Relaxed structures: P63/mmc PtSb(10-10) on P63/mmc PtSn(10-10)

1 cell of PtSb(10-10) on 1 of PtSn(10-10), with [1-210] along [1-210]; the film is strained by −0.8% and −1.0% in the plane and +0.9% along its normal. The learned potential PET-MAD placed the film on the substrate, for up to three pairs of terminations. DFT then relaxed up to 6 Å on each side of the interface, with the rest of the substrate held and the rest of the film rigid, and the same atoms of each slab alone.

The slab of P63/mmc PtSn(10-10) alone (8 Pt and 8 Sn atoms), relaxed in r2SCAN+rVV10:
16
Lattice="4.1281 0 0 0 5.4663 0 0 0 25.92" pbc="T T F"
Sn 4.127 1.37 6.617
Pt 2.061 2.757 7.673
Pt 2.06 5.452 7.677
Sn 4.127 4.101 8.81
Sn 2.066 1.369 10.008
Pt 4.127 2.734 11.19
Pt 4.126 5.465 11.188
Sn 2.064 4.1 12.363
Sn 0 1.367 13.555
Pt 2.064 0.007 14.743
Pt 2.064 2.726 14.743
Sn 0 4.1 15.89
Sn 2.063 1.366 17.149
Pt 4.128 0.002 18.197
Pt 4.128 2.731 18.197
Sn 2.063 4.099 19.283

The strained slab of P63/mmc PtSb(10-10) alone (8 Pt and 8 Sb atoms), relaxed in r2SCAN+rVV10:
16
Lattice="4.1281 0 0 0 5.4663 0 0 0 26.88" pbc="T T F"
Sb 4.122 1.374 6.881
Pt 2.058 0.016 8.098
Pt 2.058 2.731 8.098
Sb 4.122 4.107 9.127
Sb 2.058 1.374 10.457
Pt 4.122 2.749 11.613
Pt 4.122 5.465 11.61
Sb 2.058 4.107 12.846
Sb 4.122 1.374 14.034
Pt 2.056 0.011 15.243
Pt 2.059 2.737 15.248
Sb 4.122 4.105 16.435
Sb 2.057 1.37 17.694
Pt 4.117 2.743 18.772
Pt 4.12 5.462 18.773
Sb 2.058 4.104 20.009
